Relaxed surfaces of Cu7Pd8In3 (Cmmm)

Miller indices refer to the conventional cell with roughly a = 11.9 Å, b = 11.9 Å, c = 3.6 Å. A slab's termination, or an adsorbate's site, needn't be the most stable one. Unless it was free, the lattice is the bulk crystal's, which may come from another functional.

A (331) slab (35 Cu, 15 In and 40 Pd atoms), relaxed in r2SCAN+rVV10:
90
Lattice="8.4331 0 0 0.1321 13.7001 0 0 0 23.2981" pbc="T T F"
In 4.15 4.537 7.012
In 6.998 9.099 7.005
In 1.404 13.654 6.975
Pd 5.591 11.406 7.24
Pd 5.54 2.246 7.327
Pd 8.266 2.206 7.326
Pd 2.736 2.254 7.258
Cu 1.219 4.527 7.29
Cu 7.004 4.504 7.343
Pd 2.685 6.835 7.258
Pd 5.595 6.823 7.268
Pd 8.377 6.81 7.337
Cu 1.396 9.083 7.308
Cu 4.089 9.118 7.261
Cu 8.521 11.332 7.32
Pd 2.757 11.382 7.302
Cu 4.267 13.65 7.32
Cu 7.031 13.632 7.307
Pd 2.626 0.425 9.416
Cu 8.327 0.449 9.42
Pd 5.477 0.497 9.421
Pd 2.739 5.021 9.408
In 4.148 7.319 9.447
Cu 1.279 7.357 9.435
Pd 2.713 9.645 9.429
Pd 5.589 9.588 9.405
Pd 8.394 9.584 9.425
Cu 4.14 11.933 9.396
In 7.01 11.884 9.431
In 1.294 2.747 9.458
Cu 4.137 2.723 9.476
Cu 6.893 2.77 9.465
Pd 5.543 5 9.453
Pd 8.292 5.034 9.496
Cu 6.999 7.296 9.49
Cu 1.378 11.886 9.452
Cu 1.285 1.032 11.642
In 6.865 1.044 11.64
Cu 3.994 1.065 11.591
Pd 5.476 3.339 11.618
Cu 8.301 3.321 11.649
Cu 1.269 10.201 11.618
In 4.15 10.171 11.649
Pd 5.577 12.449 11.641
Pd 2.722 12.472 11.604
Pd 8.431 12.469 11.639
Pd 2.693 3.302 11.68
In 1.304 5.597 11.658
Cu 4.175 5.577 11.707
Cu 6.884 5.609 11.656
Pd 2.724 7.892 11.657
Pd 5.579 7.87 11.694
Pd 8.303 7.872 11.659
Cu 7.032 10.14 11.68
Pd 2.626 1.641 13.845
Pd 8.31 1.607 13.802
Cu 1.276 3.871 13.833
Cu 4.032 3.918 13.822
In 6.875 3.894 13.84
Cu 6.923 8.455 13.846
Cu 1.302 13.045 13.808
Pd 5.43 1.62 13.89
Pd 2.692 6.144 13.877
Pd 5.543 6.216 13.882
Cu 8.275 6.192 13.878
Cu 4.161 8.408 13.902
In 1.291 8.457 13.867
Pd 5.588 10.696 13.869
Pd 2.712 10.753 13.893
Pd 8.34 10.757 13.873
In 4.153 13.023 13.851
Cu 7.022 12.984 13.863
Cu 1.165 2.138 15.955
Cu 6.95 2.114 16.008
Pd 2.629 4.395 15.971
Pd 5.432 4.387 16.04
Pd 8.336 4.435 15.972
Cu 1.27 6.709 15.991
Cu 4.034 6.692 15.978
Pd 5.544 8.959 15.996
Cu 8.213 9.009 15.978
Cu 4.212 11.223 16.037
Cu 6.905 11.258 15.99
Pd 2.706 13.518 16.03
Pd 5.616 13.506 16.04
Pd 8.357 13.531 15.961
Pd 2.71 8.935 16.058
In 4.019 2.104 16.286
In 6.897 6.687 16.323
In 1.303 11.242 16.293

A (100) slab (14 Cu, 6 In and 16 Pd atoms), relaxed in r2SCAN+rVV10:
36
Lattice="3.5993 0 0 0 11.8324 0 0 0 24.372" pbc="T T F"
In 1.8 5.916 6.959
Pd 0 0 7.148
Cu 1.8 2.08 7.305
Pd 0 3.999 7.333
Pd 0 7.833 7.333
Cu 1.8 9.753 7.305
In 1.8 0 9.118
Pd 0 2.041 9.193
Cu 1.8 3.949 9.215
Cu 0 5.916 9.17
Cu 1.8 7.883 9.215
Pd 0 9.792 9.193
Pd 0 0 11.156
Cu 1.8 2.043 11.189
Pd 0 3.924 11.17
In 1.8 5.916 11.183
Pd 0 7.908 11.17
Cu 1.8 9.789 11.189
In 1.8 0 13.189
Pd 0 1.992 13.202
Cu 1.8 3.873 13.183
Pd 0 5.916 13.216
Cu 1.8 7.96 13.183
Pd 0 9.841 13.202
Cu 0 0 15.202
Cu 1.8 1.967 15.157
Pd 0 3.876 15.179
Pd 0 7.957 15.179
Cu 1.8 9.866 15.157
In 1.8 5.916 15.254
Pd 0 1.917 17.039
Pd 0 9.915 17.039
Cu 1.8 3.837 17.067
Cu 1.8 7.996 17.067
Pd 0 5.916 17.224
In 1.8 0 17.413

A (010) slab (14 Cu, 6 In and 16 Pd atoms), relaxed in r2SCAN+rVV10 with the first 12 atoms held:
36
Lattice="3.5993 0 0 0 12.0193 0 0 0 24.1851" pbc="T T F"
Cu 1.8 2.011 11.036
Cu 1.8 10.008 11.036
Pd 0 0 11.054
Pd 0 4.037 11.091
Cu 1.8 6.01 11.099
Pd 0 7.983 11.091
In 1.8 0 13.086
Pd 0 2.004 13.086
In 1.8 4.019 13.086
Cu 0 6.01 13.086
In 1.8 8 13.086
Pd 0 10.015 13.086
In 1.8 1.956 7.071
In 1.8 6.01 7.093
In 1.8 10.064 7.071
Pd 0 3.99 7.251
Pd 0 8.029 7.251
Cu 0 0 7.484
Cu 1.8 0 9.218
Pd 0 1.999 9.176
Cu 1.8 4.007 9.218
Pd 0 6.01 9.2
Cu 1.8 8.012 9.218
Pd 0 10.02 9.176
Pd 0 0 15.114
Pd 0 4.052 15.065
Cu 1.8 6.01 15.112
Pd 0 7.967 15.065
Cu 1.8 2.013 15.162
Cu 1.8 10.006 15.162
Cu 1.8 0 16.909
Cu 1.8 4.017 16.879
Cu 1.8 8.003 16.879
Pd 0 2.029 16.979
Pd 0 6.01 16.973
Pd 0 9.99 16.979

A (221) slab (28 Cu, 12 In and 32 Pd atoms), relaxed in r2SCAN+rVV10 with the first 30 atoms held:
72
Lattice="8.4331 0 0 0.1321 11.0869 0 0 0 24.8648" pbc="T T F"
Pd 2.722 0.398 10.371
Pd 5.577 0.366 10.399
Pd 8.307 0.395 10.374
In 4.15 2.636 10.827
Cu 1.279 2.674 10.794
Cu 7.022 2.597 10.86
Pd 2.724 4.906 11.255
Pd 5.579 4.874 11.283
Pd 8.427 4.877 11.28
Cu 1.394 7.102 11.746
In 7.015 7.117 11.733
Cu 4.145 7.157 11.699
Pd 2.806 9.319 12.22
Cu 8.433 9.348 12.196
Pd 5.627 9.376 12.171
Cu 6.907 0.506 12.645
In 1.286 0.491 12.658
Cu 4.156 0.451 12.692
Pd 2.722 2.735 13.109
Pd 5.577 2.703 13.136
Pd 8.307 2.732 13.111
Cu 1.279 5.011 13.532
Cu 7.022 4.934 13.597
In 4.15 4.973 13.564
Pd 2.724 7.243 13.993
Pd 5.579 7.211 14.02
Pd 8.427 7.214 14.017
Cu 4.145 9.494 14.437
Cu 1.394 9.439 14.484
In 7.015 9.454 14.471
In 1.421 6.975 7.115
Cu 4.277 7.102 7.403
Cu 7.065 7.157 7.424
Pd 2.866 9.258 7.71
Pd 8.436 9.262 7.744
Pd 5.679 9.28 7.81
In 4.128 0.447 7.898
Cu 1.262 0.382 8.148
Cu 6.997 0.364 8.186
Pd 2.692 2.626 8.584
Pd 5.59 2.581 8.597
Pd 8.388 2.559 8.631
In 6.995 4.813 8.761
Cu 4.12 4.843 8.949
Cu 1.372 4.789 9.02
Pd 2.771 6.968 9.476
Pd 5.612 7.032 9.486
Cu 8.467 6.961 9.487
In 1.423 9.236 9.953
Cu 4.263 9.221 9.976
Cu 7.057 9.254 9.963
Pd 2.677 0.574 14.93
Pd 5.544 0.639 14.938
Cu 8.266 0.624 14.938
Cu 6.915 2.871 15.33
Cu 4.149 2.806 15.364
In 1.288 2.875 15.365
Pd 5.604 5.048 15.871
Pd 2.719 5.087 15.88
Pd 8.338 5.095 15.852
Cu 1.304 7.32 16.211
Cu 7.048 7.295 16.261
In 4.163 7.236 16.502
Pd 2.76 9.518 16.648
Pd 5.556 9.501 16.709
Pd 8.461 9.538 16.674
Cu 4.033 0.63 17.087
Cu 1.237 0.662 17.096
Cu 8.209 2.88 17.448
In 6.897 0.566 17.462
Pd 2.688 2.741 17.535
Pd 5.519 2.778 17.469
